Relaxed surfaces of Zr4InN2 (Cmcm)

Miller indices refer to the conventional cell with roughly a = 3.5 Å, b = 11.5 Å, c = 11.9 Å. A slab's termination, or an adsorbate's site, needn't be the most stable one. Unless it was free, the lattice is the bulk crystal's, which may come from another functional.

A (112) slab (8 In, 16 N and 32 Zr atoms), relaxed in r2SCAN:
56
Lattice="5.9603 0 0 1.974 13.5407 0 0 0 26.4301" pbc="T T F"
In 7.216 13.042 7.503
Zr 1.117 1.711 7.772
N 6.865 8.753 7.974
N 5.855 3.136 8.518
Zr 2.094 10.3 8.519
Zr 4.529 12.562 8.637
Zr 1.918 7.35 9.043
Zr 5.084 8.745 9.111
Zr 4.06 1.976 9.205
Zr 5.497 5.127 9.173
In 2.709 4.665 9.539
N 2.041 0.884 9.656
N 2.994 8.837 10.214
N 6.011 7.133 10.332
Zr 2.159 13.347 10.432
Zr 0.875 2.627 10.464
In 6.197 11.18 10.567
N 4.915 1.636 11.188
Zr 3.488 10.739 11.38
Zr 1.282 8.595 11.658
Zr 2.961 0.385 11.83
Zr 4.047 7.112 11.778
Zr 0.895 5.694 11.891
Zr 4.354 3.749 11.979
N 3.033 12.736 12.481
Zr 5.776 1.031 13.128
In 1.828 3.163 13.086
N 4.938 5.553 13.219
N 2.048 7.183 13.212
In 5.157 9.573 13.344
Zr 7.17 11.705 13.302
N 3.952 0 13.949
Zr 6.091 7.042 14.539
Zr 2.631 8.987 14.451
Zr 4.025 12.351 14.601
Zr 2.938 5.624 14.652
Zr 5.703 4.141 14.772
Zr 3.498 1.998 15.05
N 2.071 11.1 15.242
In 0.788 1.556 15.863
Zr 6.111 10.11 15.966
Zr 6.801 12.93 15.998
N 0.974 5.603 16.098
N 3.992 3.899 16.216
N 4.945 11.852 16.774
In 4.277 8.071 16.891
Zr 2.925 10.76 17.225
Zr 1.902 3.991 17.319
Zr 1.489 7.609 17.257
Zr 5.067 5.386 17.387
Zr 2.457 0.175 17.793
Zr 4.891 2.436 17.911
N 7.091 9.6 17.912
N 6.08 3.983 18.456
Zr 5.869 11.025 18.658
In 7.704 13.235 18.928

A (011) slab (6 In, 12 N and 24 Zr atoms), relaxed in r2SCAN with the first 19 atoms held:
42
Lattice="3.4301 0 0 0 16.4474 0 0 0 27.4293" pbc="T T F"
In 0 0.662 11.576
Zr 1.715 6.444 11.609
Zr 0 9.043 11.74
Zr 1.715 14.766 11.711
N 1.715 4.191 12.011
N 0 7.096 12.947
Zr 1.715 2.244 13.218
Zr 0 12.969 13.247
Zr 0 4.844 13.349
In 1.715 10.626 13.381
N 1.715 14.282 13.948
Zr 1.715 7.625 14.533
Zr 0 15.848 14.533
N 1.715 0.968 15.119
In 1.715 4.624 15.685
Zr 0 10.406 15.718
Zr 0 2.28 15.82
Zr 1.715 13.005 15.849
N 0 8.153 16.12
Zr 0 2.306 7.475
Zr 1.715 4.77 7.813
N 0 0.164 8.158
N 1.715 2.96 8.859
In 0 6.772 9.15
Zr 0 14.622 9.062
Zr 1.715 9.242 9.194
Zr 1.715 0.76 9.285
N 0 10.452 9.781
Zr 0 3.602 10.456
Zr 1.715 11.886 10.57
N 0 13.468 10.998
N 1.715 11.045 17.057
Zr 0 6.234 17.276
Zr 1.715 0.564 17.485
Zr 1.715 8.808 17.576
In 0 14.565 17.792
N 0 1.934 18.066
Zr 0 11.509 18.339
Zr 1.715 3.484 18.41
N 0 4.907 19.251
Zr 1.715 6.154 19.83
In 0 8.643 20.09

A (023) slab (8 In, 16 N and 32 Zr atoms), relaxed in r2SCAN with the first 22 atoms held:
56
Lattice="3.4301 0 0 1.715 20.8191 0 0 0 27.7573" pbc="T T F"
Zr 1.715 11.009 11.676
N 3.43 12.434 12.104
N 3.43 2.16 12.198
In 3.43 8.738 12.271
Zr 1.715 14.086 12.369
N 1.715 5.193 12.541
In 3.43 19.433 12.468
N 3.43 15.737 12.634
Zr 1.715 17.162 13.063
Zr 1.715 3.063 13.38
Zr 3.43 0.489 13.765
Zr 3.43 6.024 13.993
Zr 3.43 11.558 14.22
Zr 1.715 8.984 14.605
Zr 3.43 15.704 14.923
N 1.715 6.855 15.444
N 1.715 17.129 15.351
In 1.715 13.433 15.517
Zr 3.43 18.781 15.616
In 3.43 3.309 15.714
N 3.43 9.888 15.787
N 1.715 20.432 15.881
Zr 1.715 17.561 7.807
Zr 3.43 2.005 7.917
Zr 3.43 20.328 7.997
Zr 3.43 6.558 8.467
N 1.715 7.865 8.8
In 1.715 4.167 8.859
In 1.715 14.708 8.861
N 3.43 18.249 9.015
N 3.43 0.455 9.312
Zr 3.43 9.394 9.381
N 1.715 10.966 9.414
Zr 3.43 12.416 9.722
Zr 1.715 19.229 10.157
Zr 3.43 16.516 10.529
Zr 1.715 1.343 10.773
Zr 1.715 6.851 11.001
Zr 3.43 4.265 11.299
Zr 1.715 1.023 16.253
Zr 3.43 7.788 16.695
Zr 1.715 5.204 16.977
Zr 1.715 10.719 17.216
Zr 1.715 16.29 17.536
Zr 3.43 13.677 17.784
Zr 1.715 20.466 18.229
N 1.715 1.105 18.53
Zr 3.43 2.661 18.589
N 3.43 11.66 18.68
N 1.715 14.427 18.771
In 3.43 18.172 19.015
In 1.715 7.904 19.141
N 1.715 4.197 19.171
Zr 3.43 5.5 19.512
Zr 1.715 12.56 19.916
Zr 3.43 10.086 20.066

A (045) slab (12 In, 24 N and 48 Zr atoms), relaxed in r2SCAN with the first 35 atoms held:
84
Lattice="3.4301 0 0 1.715 37.0853 0 0 0 27.094" pbc="T T F"
N 1.715 4.305 11.497
In 3.43 7.861 11.538
N 3.43 11.557 11.696
Zr 3.43 26.845 11.905
Zr 1.715 2.111 12.146
Zr 1.715 13.179 12.105
Zr 1.715 24.247 12.063
Zr 1.715 36.598 12.304
N 3.43 14.801 12.513
In 3.43 18.497 12.671
N 1.715 22.053 12.712
Zr 3.43 5.006 13.016
Zr 3.43 30.914 12.967
Zr 1.715 16.183 13.064
N 3.43 25.044 13.32
In 1.715 28.6 13.361
N 1.715 32.296 13.519
Zr 3.43 10.499 13.727
Zr 1.715 7.901 13.885
Zr 3.43 33.918 13.927
Zr 3.43 22.85 13.969
Zr 1.715 20.252 14.127
N 1.715 35.54 14.336
In 3.43 2.151 14.493
N 1.715 5.707 14.534
Zr 3.43 14.568 14.79
Zr 1.715 25.745 14.838
Zr 3.43 36.922 14.887
N 3.43 8.698 15.142
In 1.715 12.254 15.183
N 1.715 15.95 15.341
Zr 1.715 31.238 15.55
Zr 3.43 17.572 15.749
Zr 3.43 28.64 15.708
Zr 3.43 6.504 15.791
In 1.715 3.372 7.606
Zr 3.43 5.877 7.591
N 1.715 7.169 8.04
Zr 3.43 19.76 8.367
Zr 1.715 22.246 8.448
Zr 3.43 8.687 8.722
In 1.715 14.043 8.793
N 1.715 10.238 8.91
Zr 3.43 11.678 9.333
N 3.43 17.795 9.338
Zr 1.715 26.75 9.371
In 3.43 24.323 9.602
Zr 1.715 0.728 9.665
N 1.715 20.553 9.676
N 3.43 28.032 9.81
Zr 3.43 3.49 10.119
Zr 1.715 6.077 10.145
Zr 3.43 15.835 10.403
Zr 1.715 18.458 10.385
Zr 1.715 29.502 10.526
In 3.43 34.854 10.534
N 3.43 31.063 10.713
N 3.43 1.326 10.888
Zr 1.715 32.48 11.15
Zr 1.715 10.183 11.198
Zr 3.43 21.347 11.238
Zr 1.715 3.923 15.92
N 1.715 19.08 16.281
In 1.715 22.779 16.417
N 3.43 26.501 16.362
Zr 1.715 9.457 16.621
Zr 3.43 20.366 16.702
Zr 1.715 35.37 16.715
N 1.715 29.453 16.941
N 3.43 36.791 17.145
Zr 3.43 1.275 17.32
In 3.43 32.991 17.303
Zr 1.715 15.013 17.403
Zr 3.43 12.417 17.473
Zr 3.43 24.82 17.606
Zr 1.715 27.318 17.758
N 1.715 2.756 18.028
N 3.43 10.279 18.141
Zr 3.43 30.074 18.193
In 1.715 6.486 18.27
Zr 3.43 4.041 18.457
N 1.715 13.13 18.529
Zr 3.43 8.605 19.39
Zr 1.715 11.086 19.445

A (012) slab (8 In, 16 N and 32 Zr atoms), relaxed in r2SCAN with the first 18 atoms held:
56
Lattice="3.4301 0 0 0 25.72 0 0 0 26.4558" pbc="T T F"
In 0 9.885 11.177
N 0 3.35 11.935
N 1.715 6.402 11.893
In 1.715 25.587 12.651
Zr 0 12.928 12.755
Zr 0 17.13 12.929
Zr 1.715 4.396 12.994
Zr 0 7.41 13.228
N 1.715 18.598 13.173
Zr 0 20.27 13.228
N 1.715 21.941 13.282
Zr 1.715 10.423 13.462
Zr 0 23.409 13.527
Zr 0 1.891 13.7
In 1.715 14.953 13.805
N 0 11.469 14.521
N 1.715 8.417 14.563
In 0 4.934 15.279
Zr 0 2.651 7.723
Zr 0 7.307 7.677
N 1.715 8.652 7.847
N 1.715 11.869 8.052
Zr 1.715 0.202 8.168
Zr 0 10.251 8.219
In 1.715 4.951 8.348
Zr 0 13.289 8.314
N 0 1.251 9.281
N 1.715 24.204 9.536
In 0 20.446 9.825
Zr 1.715 7.866 10.158
Zr 1.715 12.087 10.357
Zr 0 25.077 10.416
N 0 13.54 10.511
Zr 1.715 2.353 10.634
Zr 1.715 15.192 10.699
N 0 16.748 10.699
Zr 0 5.323 10.773
Zr 1.715 18.253 10.813
Zr 1.715 22.526 10.993
Zr 1.715 18.087 15.376
Zr 1.715 25.352 15.615
Zr 0 9.544 15.722
Zr 1.715 22.294 15.678
Zr 1.715 12.475 15.809
N 0 23.768 15.769
N 0 1.237 15.996
Zr 1.715 2.594 16.12
Zr 0 15.433 16.073
Zr 1.715 7.084 16.165
In 0 20.105 16.783
N 1.715 16.525 17.095
N 0 13.497 17.15
In 1.715 9.558 18.203
Zr 0 17.364 18.195
Zr 1.715 14.555 18.352
Zr 0 11.983 18.616

A (131) slab (10 In, 20 N and 40 Zr atoms), relaxed in r2SCAN with the first 21 atoms held:
70
Lattice="7.6848 0 0 2.2965 12.111 0 0 0 27.0447" pbc="T T F"
N 3.119 4.491 11.342
In 6.319 2.181 11.434
Zr 0.919 3.974 11.564
Zr 2.173 10.01 11.657
N 7.657 10.389 12.072
Zr 5.388 11.039 12.482
N 3.119 11.689 12.891
Zr 8.604 12.068 13.306
Zr 7.561 5.993 13.399
In 2.161 7.786 13.529
N 5.361 5.476 13.621
Zr 1.181 1.698 13.678
Zr 3.092 4.716 13.727
N 0.823 3.955 13.833
Zr 5.002 7.733 13.776
In 4.023 1.645 13.925
Zr 6.307 3.438 14.055
Zr 7.561 9.474 14.148
N 5.361 9.853 14.563
Zr 3.092 10.503 14.972
N 8.507 11.153 15.382
Zr 7.342 0.012 7.877
In 6.733 8.971 8.145
N 5.456 0.791 8.175
Zr 3.376 1.028 8.324
In 0.949 2.777 8.438
Zr 4.519 7.038 8.505
N 2.371 6.58 8.7
Zr 5.804 2.894 8.787
N 5.366 5.094 8.82
Zr 1.839 8.747 8.85
Zr 7.637 5.843 8.998
Zr 3.2 4.474 9.088
Zr 4.469 10.552 9.186
N 2.206 10.914 9.617
Zr 7.644 11.579 10.111
N 3.11 0.134 10.375
Zr 0.942 0.56 10.771
Zr 2.217 6.522 10.955
In 4.465 8.352 11.04
Zr 3.502 2.255 11.199
N 7.644 6.028 11.158
Zr 7.303 8.311 11.179
Zr 5.37 5.259 11.285
Zr 6.291 11.551 15.73
Zr 5.282 5.495 15.928
In 7.551 7.256 16.006
N 3.063 4.964 16.097
Zr 0.807 4.192 16.157
Zr 2.713 7.19 16.226
Zr 6.563 1.11 16.275
N 6.224 3.418 16.283
In 1.714 1.114 16.396
Zr 3.972 2.926 16.465
Zr 5.278 8.912 16.713
N 3.081 9.294 17.119
Zr 8.451 9.951 17.48
N 6.174 10.762 17.799
Zr 4.023 11.053 18.227
Zr 2.971 4.957 18.342
Zr 6.2 3.593 18.439
Zr 4.366 0.688 18.545
N 0.832 4.346 18.618
N 3.831 2.871 18.712
Zr 8.048 6.568 18.7
Zr 1.689 2.403 18.944
In 5.243 6.591 18.897
Zr 2.918 8.366 19.107
N 8.632 8.508 19.09
In 7.175 0.515 19.304

A (012) slab (16 In, 32 N and 64 Zr atoms), relaxed in r2SCAN:
112
Lattice="6.8601 0 0 0 25.72 0 0 0 25.553" pbc="T T F"
N 1.753 24.02 7.851
N 0.008 1.413 7.969
In 3.508 20.48 7.963
In 6.751 20.505 7.963
Zr 0.094 25.121 8.334
Zr 3.395 24.938 8.381
Zr 1.727 7.709 8.566
Zr 5.136 7.719 8.574
Zr 1.711 12.334 8.588
Zr 5.142 12.318 8.591
N 3.427 13.665 8.758
N 6.854 13.665 8.754
Zr 3.437 5.222 8.945
Zr 1.615 2.271 9.01
Zr 5.295 2.305 9.01
Zr 0.007 5.293 8.958
N 0.01 16.817 8.951
N 3.405 16.816 8.962
Zr 1.699 18.325 9.013
Zr 5.137 18.259 9.034
Zr 5.14 15.236 9.124
Zr 1.708 15.266 9.123
In 0.007 9.979 9.23
In 3.421 9.984 9.23
Zr 1.707 22.42 9.259
Zr 5.115 22.487 9.393
N 1.728 6.35 10.143
N 5.141 6.353 10.141
N 0.019 3.283 10.215
N 3.439 3.299 10.185
In 5.155 25.524 10.734
In 1.725 25.566 10.806
Zr 3.427 12.935 11.067
Zr 6.855 12.936 11.065
Zr 1.724 4.407 11.184
Zr 5.153 4.413 11.184
Zr 3.412 17.179 11.198
Zr 6.858 17.175 11.196
N 1.71 18.642 11.299
N 5.132 18.634 11.287
Zr 3.417 20.281 11.442
Zr 6.857 20.283 11.442
Zr 0.003 7.415 11.504
Zr 3.433 7.401 11.491
N 1.702 21.92 11.521
Zr 1.713 10.375 11.646
Zr 5.145 10.37 11.638
N 5.147 21.936 11.56
Zr 0.018 23.412 11.745
Zr 3.41 23.412 11.742
Zr 3.459 1.839 11.953
Zr 6.853 1.82 12.016
In 1.709 14.984 12.105
In 5.137 14.989 12.102
N 3.43 11.445 12.741
N 6.856 11.447 12.742
N 1.715 8.442 12.812
N 5.149 8.44 12.811
In 3.437 4.903 13.448
In 0.008 4.897 13.451
Zr 5.152 18.067 13.537
Zr 1.687 18.048 13.6
Zr 1.735 22.194 13.811
Zr 5.127 22.194 13.808
Zr 0 9.516 13.915
Zr 3.432 9.512 13.907
Zr 5.142 12.471 14.049
N 3.443 23.686 14.032
N 6.858 23.671 13.993
Zr 1.712 12.486 14.062
Zr 1.729 25.326 14.111
Zr 5.148 25.323 14.111
N 3.436 1.245 14.254
N 0.013 1.252 14.266
Zr 1.733 2.708 14.355
Zr 5.147 2.711 14.357
Zr 3.422 15.479 14.369
Zr 6.853 15.473 14.369
Zr 1.718 6.951 14.486
Zr 5.15 6.95 14.488
In 3.42 20.04 14.747
In 6.85 20.083 14.819
N 5.126 16.604 15.338
N 0.004 13.533 15.412
N 3.417 13.536 15.41
N 1.707 16.587 15.368
Zr 0.03 23.12 16.16
In 1.724 9.902 16.323
In 5.138 9.908 16.323
Zr 3.438 23.187 16.294
Zr 3.437 4.62 16.43
Zr 0.005 4.65 16.429
Zr 0.008 1.628 16.519
Zr 3.446 1.561 16.54
Zr 3.53 17.615 16.543
Zr 6.71 17.582 16.542
N 1.74 3.071 16.591
N 5.136 3.07 16.602
Zr 5.138 14.594 16.595
Zr 1.709 14.664 16.608
N 1.718 6.222 16.795
N 5.151 6.221 16.799
Zr 0.003 7.568 16.962
Zr 3.435 7.553 16.965
Zr 0.009 12.167 16.979
Zr 3.418 12.177 16.987
Zr 5.052 20.486 17.218
Zr 1.75 20.669 17.172
N 5.137 18.474 17.584
In 1.637 25.126 17.59
In 5.254 25.101 17.59
N 3.392 21.586 17.702

A (152) slab (12 In, 24 N and 48 Zr atoms), relaxed in r2SCAN with the first 33 atoms held:
84
Lattice="10.3013 0 0 -4.5907 12.4352 0 0 0 26.3427" pbc="T T F"
Zr -1.979 5.579 11.119
Zr 9.296 1.191 11.246
Zr 0.501 3.691 11.175
Zr -3.116 11.738 11.302
N 1.207 1.557 11.604
In 2.776 5.288 12.027
N 4.062 9.148 12.045
Zr 1.85 9.654 11.968
Zr 3.471 2.15 12.116
Zr 6.326 8.368 12.116
N -1.711 7.588 12.186
In -0.425 11.448 12.204
Zr 0.501 7.082 12.263
N 5.735 2.744 12.627
Zr 5.467 4.998 12.929
Zr 7.947 3.11 12.985
Zr 6.441 0.61 13.056
Zr 4.33 11.157 13.112
N 8.653 0.976 13.414
In -0.079 4.707 13.836
Zr -1.005 9.073 13.777
Zr 0.615 1.569 13.925
Zr 3.471 7.787 13.925
N 1.207 8.567 13.855
N 5.735 7.007 13.996
In -3.281 10.867 14.014
Zr -2.355 6.501 14.073
N 2.879 2.163 14.437
Zr 2.612 4.417 14.739
Zr 5.091 2.529 14.794
Zr 3.585 0.029 14.866
Zr 1.474 10.576 14.921
N 5.798 0.395 15.223
Zr 3.45 7.036 7.628
In -1.865 6.522 8.153
In 9.777 0.199 8.321
Zr -2.535 10.812 8.388
Zr 6.175 8.319 8.684
N 3.907 8.672 8.671
N -0.499 10.347 8.696
Zr -0.957 3.459 8.764
Zr 1.472 9.464 8.803
N 1.115 3.857 8.988
Zr 0.874 6.176 9.234
Zr 1.745 1.67 9.401
Zr 3.236 4.167 9.428
Zr -0.279 12.38 9.579
In 5.733 5.638 9.668
N 3.959 2.136 9.777
In 2.531 12.21 9.871
Zr 4.692 10.246 10.131
N -3.382 9.75 10.207
N 1.108 8.139 10.427
Zr -1.18 8.92 10.379
Zr 6.173 2.717 10.499
Zr 3.431 7.592 10.556
N 8.534 3.3 10.827
Zr 6.473 8.516 15.516
N -1.579 8.02 15.64
Zr 8.052 0.9 15.651
Zr 0.693 7.239 15.671
In 4.188 10.249 15.774
Zr 5.09 5.922 15.943
N 2.88 6.416 15.857
In 7.252 3.961 16.212
N 0.031 1.575 16.291
Zr -0.237 3.806 16.463
Zr 2.295 1.996 16.698
Zr -3.798 11.882 16.686
Zr -1.336 10.041 16.793
N -1.613 12.294 16.974
Zr 5.326 0.359 17.301
N 0.022 5.832 17.324
Zr -1.91 6.717 17.282
N 5.843 7.631 17.411
Zr 3.632 7.921 17.396
In 4.59 3.519 17.698
Zr 2.035 5.345 17.665
N 7.498 0.625 17.904
In 1.097 9.271 18.098
Zr 9.445 1.279 18.288
Zr 3.425 11.075 18.343
Zr 6.189 9.462 18.437
N 5.436 11.641 18.604
